Relaxed structures: amorphous SiO2/HfO2 with an oxide layer of 75% Ba and 25% Pa

Each slab has the added oxide between SiO2 below and HfO2 above. Learned potentials melted, quenched and relaxed it. DFT then relaxed only its middle, for up to 12 steps.

A slab (Ba6Hf24O107Pa2Si24), relaxed in r2SCAN:
163
Lattice="10.5 0 0 0 10.5 0 0 0 30" pbc="T T F"
O 3.771 7.743 5.325
O 9.585 5.311 5.429
O 9.933 0.17 5.604
O 9.465 2.635 5.552
O 1.26 6.575 5.603
O 5.697 9.625 5.606
O 1.648 9.165 5.703
O 7.476 1.032 5.966
Si 2.315 7.725 6.022
O 9.752 8.157 5.982
O 6.062 6.858 6.097
Si 5.131 8.196 6.112
Si 10.224 6.617 6.167
Si 9.016 1.282 6.32
O 4.958 1.707 6.303
Si 0.182 9.459 6.319
Si 6.038 0.501 6.429
Si 9.757 3.975 6.357
O 5.662 4.224 6.671
O 0.708 3.971 7.074
Si 4.71 3.021 7.241
O 3.136 3.356 7.269
Si 5.891 5.716 7.271
O 8.655 4.036 7.546
O 2.402 7.455 7.632
O 9.818 6.382 7.739
O 4.741 8.423 7.683
O 9.345 1.273 7.941
O 0.458 9.829 7.895
O 6.136 0.165 7.989
Si 1.774 3.389 8.139
O 4.539 5.926 8.162
O 7.151 5.95 8.26
Si 8.667 5.42 8.38
Si 3.788 7.325 8.439
O 1.317 1.88 8.57
Si 0.189 0.711 8.729
O 5.104 2.772 8.785
O 1.882 4.259 9.473
Si 6.368 0.096 9.597
O 6.201 9.027 9.947
O 8.594 5.214 10.022
O 7.921 0.398 10.05
O 4.021 7.599 10.054
O 0.391 0.103 10.194
Si 5.114 2.768 10.37
O 5.461 1.146 10.532
O 6.312 3.779 10.784
Si 5.463 7.894 10.848
O 6.378 6.529 10.997
O 3.728 3.312 11.063
Si 2.22 4.025 11.057
Si 7.269 5.089 11.072
Si 8.49 0.299 11.562
O 1.968 5.53 11.62
Si 0.549 9.752 11.569
O 1.185 2.963 11.71
O 1.426 8.394 11.742
O 9.315 1.652 11.936
O 9.446 9.472 11.853
O 5.358 8.707 12.267
O 7.832 4.865 12.541
O 7.25 0.183 12.562
O 1.047 0.461 12.57
Si 1.921 6.862 12.587
Si 0.294 1.978 12.659
O 3.398 7.054 13.165
Ba 8.885 7.051 13.243
Si 6.186 9.686 13.347
O 0.856 6.831 13.768
Ba 2.997 9.711 13.997
O 5.234 0.185 14.109
O 10.471 2.54 14.097
Ba 7.599 2.667 14.145
O 3.063 4.23 14.343
O 7.04 8.662 14.258
Pa 4.069 5.734 15.039
O 8.711 0.212 15.312
O 5.812 4.758 15.38
O 0.986 10.442 15.42
O 9.045 7.459 15.76
O 3.741 7.892 15.787
Si 10.12 0.338 16.129
Ba 1.601 3.036 16.178
Pa 7.796 8.888 16.381
Ba 1.066 7.789 16.458
O 2.782 5.424 16.869
O 6.272 7.545 16.867
O 10.133 1.608 17.131
O 6.118 10.159 17.154
O 9.835 9.664 17.348
Hf 4.617 8.657 17.385
O 2.975 9.817 17.64
Ba 6.593 5.275 17.983
O 4.198 7.126 18.715
O 1.117 4.16 18.81
O 8.659 4.156 18.815
O 4.465 4.256 18.807
O 4.629 1.622 18.94
O 8.078 1.658 18.884
O 8.648 6.888 18.853
Hf 9.799 0.514 19.006
Hf 2.874 5.396 18.955
O 1.152 6.813 18.951
Hf 6.41 0.545 19.091
O 1.287 1.256 19.139
O 7.855 9.627 19.304
Hf 3.091 0.317 19.35
Hf 10.036 5.399 19.411
O 5.022 9.554 19.488
O 10.243 9.279 20.13
Hf 8.347 8.033 20.39
Hf 1.222 2.858 20.527
Hf 8.204 3.014 20.481
Hf 4.678 3.072 20.463
O 6.474 3.998 20.565
Hf 4.555 7.936 20.56
Hf 1.197 8.012 20.58
O 2.774 9.25 20.571
O 2.847 4.078 20.68
O 6.46 7.252 20.845
O 9.867 1.531 20.871
O 10.029 4.089 20.942
O 6.425 1.422 20.953
O 2.991 1.582 21.03
O 2.947 6.698 20.97
O 9.98 6.79 21.043
O 1.192 2.708 22.639
O 4.697 2.707 22.633
O 8.196 2.708 22.636
O 1.197 7.958 22.649
O 4.699 7.959 22.649
O 8.2 7.961 22.651
O 1.196 0.181 22.837
O 4.697 0.179 22.836
O 8.197 0.18 22.844
O 1.198 5.432 22.837
O 4.698 5.433 22.832
O 8.197 5.435 22.838
Hf 2.946 1.297 23.119
Hf 6.446 1.295 23.121
Hf 9.946 1.298 23.125
Hf 2.948 6.55 23.13
Hf 6.447 6.55 23.129
Hf 9.948 6.551 23.131
Hf 1.196 3.961 24.223
Hf 4.697 3.96 24.218
Hf 8.195 3.959 24.221
Hf 1.196 9.214 24.232
Hf 4.696 9.214 24.233
Hf 8.197 9.212 24.236
O 2.948 2.668 24.589
O 6.445 2.666 24.59
O 9.943 2.668 24.596
O 2.946 7.92 24.603
O 6.448 7.918 24.605
O 9.949 7.92 24.607
O 2.948 5.108 24.651
O 6.444 5.107 24.651
O 9.946 5.108 24.651
O 2.946 10.364 24.654
O 6.443 10.361 24.657
O 9.947 10.363 24.658

A slab (Ba6Hf24O107Pa2Si24), relaxed in r2SCAN:
163
Lattice="10.5 0 0 0 10.5 0 0 0 30" pbc="T T F"
O 0.125 0.099 5.307
O 0.422 7.996 5.364
O 2.744 9.601 5.514
O 8.546 9.056 5.611
O 8.246 1.367 5.731
Si 1.164 9.407 5.772
O 7.656 3.997 5.915
O 8.871 6.288 5.874
Si 9.131 0.048 6.013
Si 9.46 7.758 6.094
O 4.395 0.877 6.463
O 6.388 6.367 6.451
O 4.925 8.612 6.529
Si 7.702 5.45 6.65
Si 7.792 2.586 6.721
Si 3.871 9.848 6.699
O 3.899 6.18 7.171
Si 5.206 7.167 7.212
O 3.931 3.467 7.275
O 6.352 2.299 7.375
O 1.158 9.436 7.384
Si 4.771 2.083 7.507
O 9.299 10.493 7.643
O 9.624 7.905 7.73
O 8.867 2.793 7.932
Si 3.706 4.853 8.107
Si 10.282 9.322 8.191
O 7.91 5.144 8.255
O 3.472 9.816 8.286
O 2.251 5.004 8.805
O 5.641 7.363 8.777
O 4.45 1.598 9.02
Si 8.786 3.986 9.043
O 4.884 4.897 9.236
Si 3.918 0.156 9.554
O 10.238 4.509 9.617
O 10.33 9.57 9.791
Si 1.227 5.096 10.045
Si 5.574 6.223 9.976
O 7.838 3.372 10.19
O 7.736 9.506 10.226
O 1.136 6.686 10.45
O 5.1 9.982 10.395
O 2.647 0.364 10.515
O 6.928 6.035 10.725
Si 9.174 9.291 10.913
O 4.409 6.585 11.109
Si 6.521 10.067 11.139
O 6.793 1.163 11.388
O 1.836 4.371 11.384
O 9.483 7.775 11.391
Si 7.633 2.574 11.58
Si 0.567 7.513 11.719
O 9.171 2.408 12.032
O 1.326 8.956 11.982
Si 2.014 10.477 11.961
O 0.965 1.197 12.226
O 9.221 10.131 12.297
Ba 4.424 2.398 12.395
O 6.409 9.162 12.445
O 6.774 3.382 12.637
Si 4.383 6.493 12.718
Ba 8.076 5.686 12.757
Si 10.376 2.079 13.022
O 0.391 6.508 13.007
O 3.123 0.095 13.096
O 2.888 6.911 13.198
O 4.157 4.886 13.307
Hf 1.715 5.059 13.274
O 5.692 7.043 13.448
O 0.423 3.462 13.651
Si 6.627 8.575 13.982
Si 9.137 10.17 13.955
O 9.761 1.19 14.277
O 7.588 10.075 14.386
O 7.793 7.572 14.604
Ba 2.238 8.834 14.729
O 10.126 9.104 14.652
O 4.637 3.036 15.036
Si 4.056 4.508 14.995
O 2.417 4.585 15.132
O 5.448 8.911 15.076
O 4.537 5.737 15.965
O 10.084 5.8 16.095
Ba 5.535 0.873 16.233
Pa 9.376 7.631 16.344
Ba 9.554 3.109 16.414
O 3.6 9.125 16.812
Pa 5.306 7.644 16.857
O 8.587 9.258 17.095
O 7.233 6.583 17.312
O 7.446 2.044 17.365
O 1.102 8.152 17.35
Ba 1.996 5.529 17.684
O 6.137 9.166 17.84
Hf 2.418 9.172 18.444
O 0.714 3.318 18.5
O 1.249 0.376 18.693
O 3.813 7.438 18.693
O 3.766 0.594 18.764
O 3.482 3.648 18.761
O 9.197 7.371 18.85
O 9.101 0.442 19.032
O 8.591 4.001 18.975
Hf 7.887 9.196 19.029
Hf 2.235 2.09 19.197
Hf 7.694 5.873 19.184
Hf 7.686 1.982 19.285
O 5.828 5.368 19.637
O 6.724 0.146 19.87
O 6.757 7.668 19.965
O 5.936 2.474 20.126
O 0.81 5.606 20.122
O 1.122 8.875 20.243
Hf 10.224 3.851 20.316
Hf 10.479 0.22 20.415
Hf 4.876 0.546 20.413
Hf 4.594 3.958 20.353
Hf 4.841 7.284 20.432
Hf 10.376 7.306 20.516
O 0.927 2.089 20.716
O 4.022 9.168 20.812
O 3.541 2.128 20.924
O 8.916 2.245 20.939
O 8.856 5.71 20.935
O 9.058 9.125 20.892
O 3.672 5.703 20.98
O 4.874 0.409 22.56
O 10.126 0.411 22.571
O 4.874 3.916 22.565
O 10.125 3.913 22.572
O 4.873 7.409 22.562
O 10.127 7.408 22.571
O 2.347 0.409 22.758
O 7.599 0.41 22.761
O 2.345 3.913 22.752
O 7.6 3.911 22.762
O 2.344 7.407 22.758
O 7.598 7.411 22.764
Hf 3.463 2.162 23.039
Hf 3.464 5.661 23.044
Hf 3.462 9.158 23.041
Hf 8.716 2.16 23.052
Hf 8.716 5.662 23.055
Hf 8.714 9.161 23.054
Hf 6.124 0.409 24.146
Hf 6.128 3.911 24.149
Hf 0.881 0.409 24.152
Hf 0.882 3.91 24.153
Hf 0.879 7.408 24.156
Hf 6.124 7.41 24.15
O 4.831 2.162 24.514
O 10.086 2.16 24.526
O 4.83 5.669 24.523
O 10.083 5.666 24.532
O 4.831 9.162 24.515
O 10.087 9.162 24.525
O 2.029 2.163 24.569
O 7.273 2.16 24.573
O 2.028 5.656 24.576
O 7.272 5.659 24.577
O 2.029 9.157 24.575
O 7.273 9.161 24.577

A slab (Ba6Hf24O107Pa2Si24), relaxed in r2SCAN:
163
Lattice="10.5 0 0 0 10.5 0 0 0 30" pbc="T T F"
O 7.008 1.477 5.406
O 7.602 4.289 5.439
O 7.91 9.407 5.492
O 3.692 1.853 5.607
O 3.615 4.779 5.707
O 8.846 6.849 5.665
O 2.352 7.379 5.782
O 5.194 10.15 5.81
O 0.074 8.82 6.015
O 2.514 9.981 6.108
Si 6.789 10.482 6.051
Si 7.038 2.917 6.176
Si 9.007 8.393 6.217
Si 7.943 5.652 6.312
Si 3.836 0.393 6.36
Si 3.943 3.288 6.361
Si 2.973 6.073 6.529
Si 1.629 8.667 6.503
O 6.534 6.389 6.624
O 5.534 3.272 6.717
O 8.116 2.613 7.342
O 1.665 5.462 7.281
O 4.109 6.675 7.535
O 2.869 3.189 7.591
O 8.678 5.124 7.676
O 6.96 10.434 7.671
O 8.649 8.45 7.816
O 0.127 3.354 7.894
O 3.984 0.674 7.966
Si 5.672 6.67 7.955
Si 1.584 4.051 8.059
O 1.655 8.47 8.129
Si 9.042 3.619 8.19
Si 7.398 9.168 8.592
O 6.181 8.06 8.651
O 5.913 5.393 8.923
Si 3.397 1.702 9.051
O 0.215 6.383 9.511
Si 1 7.848 9.479
O 1.925 4.423 9.601
O 4.688 2.393 9.682
O 8.774 3.101 9.662
O 2.082 1.531 9.819
O 7.928 9.536 10.082
O 0.065 8.989 10.163
O 2.195 7.236 10.415
Si 1.444 5.746 10.498
Si 5.506 5.841 10.561
O 4.826 7.216 10.761
Si 9.166 8.916 10.982
Si 5.059 3.034 11.139
O 4.599 4.576 11.145
Si 8.242 3.13 11.172
O 6.655 2.955 11.291
O 8.855 7.373 11.309
O 6.826 5.787 11.521
O 8.96 4.503 11.652
O 8.86 1.838 11.919
O 1.319 5.2 11.961
Si 8.339 5.983 11.982
Ba 1.182 2.68 12.133
O 4.238 2.172 12.23
O 9.345 9.816 12.332
Ba 4.951 9.084 12.573
Si 8.793 0.678 13.102
O 8.614 6.158 13.543
O 7.426 0.371 13.841
O 3.348 8.064 13.825
Si 4.203 2.076 13.926
Ba 3.115 5.675 14.003
O 9.998 1.239 14.075
O 10.014 3.872 14.219
O 2.679 2.408 14.313
O 4.656 0.596 14.4
O 5.37 2.978 14.56
Si 9.734 5.485 14.572
Ba 1.209 9.014 14.591
O 0.517 6.412 14.691
Si 9.709 2.519 15.159
Hf 6.336 1.229 15.557
O 8.148 2.442 15.556
O 8.852 5.483 15.923
O 2.459 4.536 16.151
O 0.246 2.483 16.363
O 10.175 9.495 16.413
Ba 7.894 8.189 16.585
O 6.04 10.096 16.679
O 5.783 5.878 16.867
Pa 2.455 2.804 16.957
Pa 7.22 4.441 17.048
O 6.005 2.421 17.142
Ba 0.329 6.105 17.726
O 1.67 8.25 18.125
O 1.42 1.109 18.277
Hf 0.221 9.636 18.296
O 8.781 3.653 18.401
O 1.24 3.883 18.419
O 7.825 6.022 18.411
O 3.93 0.862 18.475
O 3.697 3.631 18.496
O 4.133 7.784 18.568
O 9.431 8.145 18.622
Hf 5.104 9.621 18.563
O 9.329 0.746 18.708
Hf 10.414 2.444 18.992
O 6.122 4.293 18.972
O 6.584 8.235 19.037
Hf 5.549 6.351 19.054
Hf 5.364 2.351 19.182
O 6.356 0.452 19.359
Hf 2.584 7.886 19.95
O 1.665 6.081 19.971
Hf 2.602 0.787 20.178
Hf 2.589 4.3 20.163
Hf 8.243 7.587 20.175
O 1.409 9.649 20.21
Hf 8.062 0.829 20.288
Hf 7.87 4.424 20.255
O 1.462 2.494 20.46
O 6.878 2.572 20.505
O 4.117 5.856 20.484
O 4.026 9.58 20.482
O 4.035 2.44 20.701
O 9.333 2.533 20.686
O 9.339 5.904 20.651
O 6.758 6.128 20.668
O 8.875 9.501 20.736
O 8.117 0.746 22.314
O 2.868 0.763 22.315
O 8.117 4.247 22.309
O 2.868 4.257 22.308
O 8.117 7.75 22.312
O 2.867 7.765 22.312
O 0.147 0.756 22.51
O 5.397 0.754 22.508
O 0.147 4.254 22.51
O 5.396 4.254 22.504
O 0.145 7.759 22.512
O 5.396 7.757 22.506
Hf 4.281 2.505 22.793
Hf 9.533 2.504 22.796
Hf 4.285 6.006 22.79
Hf 9.535 6.003 22.795
Hf 4.28 9.507 22.797
Hf 9.531 9.506 22.799
Hf 6.866 0.749 23.899
Hf 1.617 0.759 23.902
Hf 6.87 4.249 23.894
Hf 1.622 4.257 23.897
Hf 6.868 7.75 23.897
Hf 1.619 7.76 23.899
O 0.472 2.509 24.326
O 2.915 2.512 24.27
O 5.721 2.502 24.321
O 8.162 2.498 24.267
O 0.477 6.008 24.321
O 2.918 6.009 24.262
O 5.724 6.003 24.318
O 8.166 5.994 24.267
O 0.47 9.511 24.328
O 2.913 9.511 24.272
O 5.72 9.502 24.325
O 8.162 9.495 24.273

A slab (Ba6Hf24O107Pa2Si24), relaxed in r2SCAN:
163
Lattice="10.5 0 0 0 10.5 0 0 0 30" pbc="T T F"
O 0.666 5.363 5.339
O 9.705 2.914 5.42
O 2.442 7.147 5.708
O 10.183 0.298 5.848
O 4.953 0.424 5.779
O 7.594 1.298 5.859
O 0.193 8.203 5.945
O 2.316 9.972 5.945
Si 9.18 1.547 6.197
Si 10.303 4.247 6.154
O 4.221 5.457 6.187
Si 0.956 6.766 6.162
O 5.508 2.968 6.314
O 4.506 8.368 6.407
Si 0.749 9.684 6.411
Si 6.073 1.426 6.461
O 6.653 5.391 6.452
Si 3.874 9.891 6.482
O 9.153 5.271 6.613
Si 3.725 6.947 6.644
Si 5.353 4.503 6.831
O 0.578 3.699 7.475
Si 7.882 5.614 7.457
O 9.308 1.839 7.796
O 0.909 6.389 7.761
O 6.154 0.969 8.027
O 0.769 9.697 8.044
O 3.804 10.355 8.046
O 7.91 7.113 8.108
O 3.369 6.848 8.241
O 5.13 4.514 8.452
Si 10.492 2.656 8.571
O 7.689 4.542 8.679
O 1.204 1.643 8.949
Si 2.011 6.292 8.947
Si 1.662 0.108 9.036
Si 4.909 0.551 8.996
O 5.735 8.466 9.002
Si 6.983 7.615 9.375
O 4.259 1.994 9.535
Si 6.338 4.724 9.538
O 2.042 4.786 9.554
O 9.898 3.235 9.971
O 6.346 6.215 10.147
O 1.7 7.297 10.151
O 2.383 10.093 10.28
O 5.34 10.453 10.441
O 8.01 8.203 10.476
O 6.188 3.568 10.646
Si 4.747 2.832 10.851
Si 2.204 4.347 11.122
O 3.768 4.029 11.302
Ba 4.326 7.992 11.3
O 1.385 2.989 11.514
Si 10.226 2.982 11.566
Si 1.186 7.096 11.728
O 10.081 7.074 11.713
Si 8.752 8.008 11.911
Si 5.606 0.408 12.011
O 9.665 1.52 11.986
O 1.776 5.584 12.033
O 7.201 0.634 12.116
O 4.902 1.887 12.147
O 9.389 9.526 12.199
O 9.813 4.102 12.643
O 1.948 8.176 12.57
Ba 1.62 0.206 12.67
Si 8.676 0.397 12.708
O 4.884 9.898 12.973
O 7.809 7.52 13.074
O 8.645 0.334 14.307
Si 10.315 4.034 14.274
O 0.227 2.47 14.45
Ba 6.522 4.35 14.557
O 1.199 4.862 14.683
O 2.003 0.183 15.002
O 3.917 5.311 14.979
O 9.117 4.681 15.124
O 6.694 2.121 15.515
Si 2.595 4.523 15.501
O 5.614 7.824 15.543
Ba 8.151 8.034 15.502
O 2.72 2.933 15.726
Ba 4.588 0.069 15.758
Hf 8.161 1.079 16.145
Pa 1.099 1.405 16.285
O 9.912 10.031 16.697
Pa 4.493 6.785 16.8
O 9.653 2.177 16.878
O 2.47 5.172 17.039
O 6.982 10.189 16.997
O 6.216 5.315 17.077
O 3.33 8.427 17.228
O 2.619 0.58 17.489
Ba 9.936 4.569 17.72
O 1.375 2.854 18.486
O 5.49 7.953 18.537
O 1.045 8.227 18.635
O 8.241 8.193 18.579
Hf 9.883 9.485 18.576
O 4.659 2.965 18.678
O 7.846 3.279 18.664
Hf 2.889 4.145 18.806
Hf 2.716 9.678 18.842
Hf 6.182 4.335 18.868
O 4.716 10.451 18.856
O 4.37 5.625 19.016
Hf 6.605 9.725 18.954
O 8.508 0.365 19.167
O 0.78 0.209 19.304
O 1.846 5.42 19.817
O 9.778 6.004 19.884
O 6.666 5.867 20.147
Hf 4.654 1.587 20.25
Hf 8.058 2.03 20.234
Hf 4.924 7.138 20.243
Hf 1.269 1.865 20.276
Hf 1.019 7.082 20.266
Hf 8.257 7.128 20.305
O 6.459 0.687 20.442
O 2.922 0.556 20.488
O 3.041 8.122 20.526
O 9.94 2.741 20.71
O 2.961 3.106 20.7
O 6.329 3.183 20.755
O 6.498 8.446 20.769
O 9.878 8.465 20.762
O 1.188 1.949 22.402
O 4.691 1.946 22.397
O 8.189 1.95 22.396
O 1.196 7.199 22.384
O 4.691 7.197 22.394
O 8.19 7.2 22.387
O 1.196 4.474 22.586
O 4.693 4.474 22.587
O 8.194 4.477 22.585
O 1.194 9.729 22.58
O 4.695 9.725 22.593
O 8.192 9.727 22.588
Hf 2.944 3.358 22.88
Hf 6.443 3.36 22.876
Hf 9.942 3.362 22.881
Hf 2.943 8.611 22.872
Hf 6.444 8.612 22.878
Hf 9.943 8.614 22.866
Hf 1.192 0.694 23.982
Hf 4.694 0.697 23.982
Hf 8.193 0.698 23.98
Hf 4.695 5.945 23.977
Hf 8.194 5.95 23.973
Hf 1.196 5.951 23.97
O 2.938 7.243 24.347
O 6.446 7.24 24.35
O 9.944 7.245 24.337
O 2.943 1.99 24.356
O 6.441 1.991 24.351
O 9.936 1.994 24.358
O 2.946 4.8 24.402
O 6.444 4.798 24.401
O 9.945 4.805 24.4
O 2.939 10.048 24.401
O 6.446 10.049 24.408
O 9.945 10.05 24.398

A slab (Ba6Hf24O107Pa2Si24), relaxed in r2SCAN:
163
Lattice="10.5 0 0 0 10.5 0 0 0 30" pbc="T T F"
O 9.567 7.525 5.2
O 6.724 8.22 5.178
O 1.742 6.793 5.656
O 4.538 7.1 5.699
Si 8.147 7.855 5.968
Si 5.357 8.448 6.117
Si 0.199 6.823 6.178
O 7.968 3.675 6.348
O 10.166 5.298 6.428
Si 3.17 6.574 6.428
O 4.016 9.436 6.459
O 6.979 1.038 6.641
O 5.403 3.307 6.628
O 3.407 5.007 6.679
O 8.493 9.266 6.75
O 7.877 6.436 6.812
Si 6.842 2.643 6.976
Si 8.683 5.002 7.034
O 6.141 8.973 7.474
Si 7.304 10.127 7.461
Si 4.506 4.257 7.595
O 0.11 7.643 7.58
O 3.148 7.397 7.832
Si 3.329 9.028 7.907
O 1.824 9.548 8.157
O 5.345 5.358 8.508
O 6.963 2.756 8.586
O 3.683 3.305 8.606
O 8.854 4.557 8.607
Si 0.592 8.653 8.744
O 7.638 0.006 8.988
O 9.391 1.949 9.234
O 4.172 9.455 9.223
O 10.077 9.801 9.227
Si 8.329 3.195 9.34
Si 9.044 0.415 9.713
O 0.796 7.704 10.044
Si 5.471 5.794 10.078
Si 3.835 3.24 10.234
O 4.875 7.255 10.367
O 7.009 6.001 10.547
Si 4.439 8.763 10.654
O 4.625 1.943 10.82
O 2.302 3.033 10.787
O 4.568 4.603 10.772
O 7.959 3.41 10.872
O 8.986 0.435 11.331
O 5.451 9.844 11.35
O 8.981 7.742 11.367
Si 0.125 7.894 11.535
O 3.167 8.567 11.634
O 2.652 0.536 11.735
Si 7.841 6.624 11.828
Si 5.19 0.88 11.927
O 0.647 9.394 12.01
Si 2.126 2.021 12.074
O 6.699 1.435 12.172
O 0.544 1.8 12.329
Si 7.413 2.896 12.319
Si 2.216 9.612 12.408
Ba 0.344 4.564 12.558
O 8.543 5.432 12.636
Si 9.625 1.086 12.69
O 0.686 6.966 12.681
O 6.849 7.221 12.973
O 8.796 2.473 13.105
O 6.466 3.919 13.071
O 2.79 2.832 13.269
O 4.655 0.614 13.428
Ba 6.976 9.627 13.915
O 9.543 0.149 13.974
O 2.421 9.586 14.006
Pa 7.123 5.409 14.573
O 0.865 3.937 15.053
O 4.494 4.9 15.055
Ba 0.284 8.367 15.12
O 9.364 5.757 15.197
Hf 3.75 0.112 15.253
Pa 3.168 3.424 15.407
O 7.289 3.523 15.641
O 5.176 9.379 15.693
O 2.329 1.589 15.774
O 4.935 1.972 15.82
Si 0.197 5.163 15.921
O 6.628 6.769 15.907
Ba 9.889 1.742 16.145
O 1.326 6.29 16.113
O 7.337 1.018 16.403
Si 6.438 2.351 16.405
Ba 3.93 6.992 16.499
O 2.78 9.523 16.869
O 10.168 4.368 17.28
O 9.86 9.453 17.343
O 2.957 4.156 17.5
Ba 6.739 9.406 17.796
O 6.205 3.07 17.878
Hf 2.996 9.784 18.757
O 4.628 0.436 18.917
O 1.3 0.695 18.95
O 8.142 5.761 19.062
O 1.197 5.916 19.106
O 8.427 0.355 19.178
Hf 9.958 4.675 19.186
O 4.038 8.072 19.156
Hf 10.189 9.844 19.16
Hf 6.653 4.268 19.337
O 4.815 5.332 19.254
Hf 2.79 4.521 19.356
O 8.599 3.259 19.67
O 1.51 8.789 19.799
O 0.939 3.467 19.894
O 6.531 8.04 20.257
O 9.661 8.181 20.281
O 3.319 2.847 20.366
Hf 4.866 6.908 20.543
Hf 4.803 1.421 20.618
O 6.298 2.816 20.625
Hf 8.105 1.556 20.66
Hf 1.468 1.712 20.661
Hf 8.107 6.986 20.689
Hf 1.056 7.098 20.668
O 10.091 0.766 21.113
O 9.963 5.737 21.127
O 2.934 6.012 21.07
O 3.019 0.388 21.151
O 6.498 0.379 21.208
O 6.529 5.608 21.173
O 1.246 1.665 22.799
O 4.758 1.666 22.796
O 8.251 1.672 22.796
O 1.255 6.914 22.791
O 4.75 6.917 22.793
O 8.25 6.92 22.791
O 1.252 4.385 22.987
O 4.751 4.387 22.983
O 8.251 4.392 22.991
O 1.249 9.637 22.988
O 4.751 9.639 22.992
O 8.25 9.642 22.987
Hf 3 0.251 23.279
Hf 6.501 0.257 23.281
Hf 10 0.257 23.28
Hf 3.001 5.503 23.274
Hf 6.5 5.506 23.273
Hf 10.002 5.504 23.274
Hf 1.25 2.918 24.382
Hf 4.752 2.92 24.378
Hf 8.251 2.919 24.382
Hf 1.249 8.165 24.377
Hf 4.75 8.166 24.38
Hf 8.249 8.169 24.375
O 3.003 1.623 24.748
O 3.001 6.87 24.749
O 6.5 6.874 24.748
O 10.003 6.873 24.745
O 6.505 1.625 24.756
O 9.998 1.624 24.757
O 3.002 4.065 24.804
O 6.498 4.068 24.803
O 10.002 4.067 24.805
O 2.997 9.313 24.807
O 6.501 9.315 24.806
O 9.999 9.314 24.804

A slab (Ba6Hf24O107Pa2Si24), relaxed in r2SCAN:
163
Lattice="10.5 0 0 0 10.5 0 0 0 30" pbc="T T F"
O 8.241 4.316 5.29
O 5.349 4.508 5.422
O 0.232 5.026 5.409
O 10.277 2.437 5.811
O 2.716 5.594 5.823
O 0.695 7.567 5.88
Si 9.689 3.949 5.995
Si 6.854 4.629 6.105
O 0.072 10.287 6.058
Si 1.188 6.043 6.227
O 2.595 9.152 6.239
O 8.18 1.117 6.252
Si 3.985 4.705 6.348
O 5.634 1.477 6.471
Si 0.996 9.025 6.546
Si 9.772 1.103 6.61
O 3.477 3.138 6.587
O 6.851 6.189 6.614
O 5.046 8.304 7.051
Si 7.044 1.832 7.167
Si 4.295 1.884 7.284
O 6.988 3.467 7.256
Si 3.743 9.258 7.388
O 3.729 0.395 7.601
O 9.613 4.097 7.623
O 4.532 5.652 7.598
Si 5.669 6.847 7.554
O 0.929 5.877 7.838
O 0.747 9.041 8.157
O 9.845 1.242 8.261
O 7.288 1.22 8.663
O 4.702 2.615 8.668
Si 10.188 5.199 8.661
O 3.22 8.6 8.781
O 8.946 6.193 8.945
O 6.398 7.083 8.979
Si 8.739 1.425 9.399
Si 1.744 8.869 9.406
Si 7.651 6.522 9.878
O 8.695 2.93 9.969
O 0.285 4.753 10.079
O 1.522 10.239 10.243
Si 4.342 2.635 10.299
O 1.421 7.67 10.437
O 9.312 0.379 10.503
O 2.72 2.347 10.552
O 7.319 5.113 10.666
O 7.856 7.762 10.905
O 5.097 1.317 10.963
O 4.711 3.961 11.064
Si 0.247 0.076 11.188
Si 8.019 3.732 11.207
O 5.258 8.423 11.503
Ba 3.985 6.299 11.627
Si 0.123 4.878 11.694
O 7.14 10.279 11.713
Si 6.788 8.651 11.807
Si 6.288 1.166 12.042
O 0.639 1.44 11.973
Si 1.932 2.478 11.958
O 7.182 2.58 11.989
Si 0.945 7.82 12.033
O 0.032 9.229 12.124
O 1.388 4.014 12.236
O 9.245 4.185 12.175
O 0.113 6.413 12.216
O 2.211 7.869 12.958
O 2.774 2.1 13.27
O 7.105 8.225 13.372
O 5.934 1.04 13.591
Ba 4.066 9.588 13.807
Ba 8.6 0.112 14.259
O 7.174 5.548 14.284
O 4.889 6.949 14.264
Si 6.503 6.994 14.396
Ba 5.384 3.468 14.512
Hf 1.955 1.877 15.133
O 0.01 1.258 15.412
O 2.192 10.399 15.492
O 7.003 7.617 15.841
O 3.839 1.819 15.919
O 1.706 3.769 15.947
O 6.913 3.307 16.519
O 4.889 9.457 16.49
O 9.141 9.472 16.467
Ba 8.53 5.293 16.608
Ba 3.329 7.238 16.822
Hf 0.339 10.418 17.005
Hf 3.543 0.277 17.229
O 1.696 1.683 17.479
Si 1.675 3.353 17.519
Pa 6.97 8.961 17.493
O 1.915 9.372 17.67
O 8.006 0.8 18.149
Hf 6.763 2.405 18.215
O 0.28 3.866 18.195
O 5.337 0.948 18.255
O 2.962 3.917 18.32
O 5.523 7.539 18.27
O 8.21 7.496 18.348
O 10.355 0.187 19.026
O 8.253 3.669 19.186
O 3.174 7.065 19.341
O 3.343 0.141 19.36
O 5.557 3.708 19.455
O 0.081 6.996 19.541
O 6.858 9.512 19.699
Hf 8.491 0.356 20.098
Hf 5.056 7.188 20.14
Hf 5.214 0.343 20.232
Hf 10.44 3.726 20.151
Hf 8.75 7.221 20.237
O 1.64 2.441 20.262
Hf 3.397 3.735 20.267
Pa 1.519 0.324 20.433
O 6.856 6.141 20.399
O 6.886 1.64 20.451
O 1.565 4.922 20.614
Hf 1.709 6.948 20.586
Hf 7.075 4.154 20.671
O 9.655 1.93 20.945
O 9.221 9.054 20.947
O 4.205 1.979 21.008
O 9.27 5.266 20.982
O 4.287 5.442 21.003
O 1.503 8.95 20.998
O 4.625 8.962 20.986
O 2.871 0.207 22.576
O 8.121 0.209 22.578
O 2.873 3.713 22.578
O 8.122 3.707 22.578
O 2.872 7.208 22.577
O 8.121 7.211 22.577
O 0.148 0.207 22.774
O 5.401 0.209 22.774
O 0.152 3.708 22.774
O 5.401 3.708 22.775
O 0.15 7.204 22.774
O 5.4 7.21 22.773
Hf 4.289 1.958 23.058
Hf 9.537 1.958 23.06
Hf 4.287 5.459 23.061
Hf 9.537 5.456 23.061
Hf 4.287 8.96 23.059
Hf 9.536 8.956 23.06
Hf 1.623 0.206 24.161
Hf 6.875 0.208 24.165
Hf 1.625 3.708 24.164
Hf 6.874 3.708 24.164
Hf 1.624 7.205 24.164
Hf 6.873 7.209 24.163
O 2.921 1.96 24.529
O 8.171 1.961 24.535
O 2.921 5.461 24.536
O 8.168 5.459 24.532
O 2.921 8.958 24.534
O 8.172 8.958 24.536
O 0.479 1.958 24.587
O 5.729 1.958 24.589
O 0.478 5.456 24.59
O 5.727 5.46 24.588
O 0.48 8.956 24.584
O 5.73 8.961 24.587
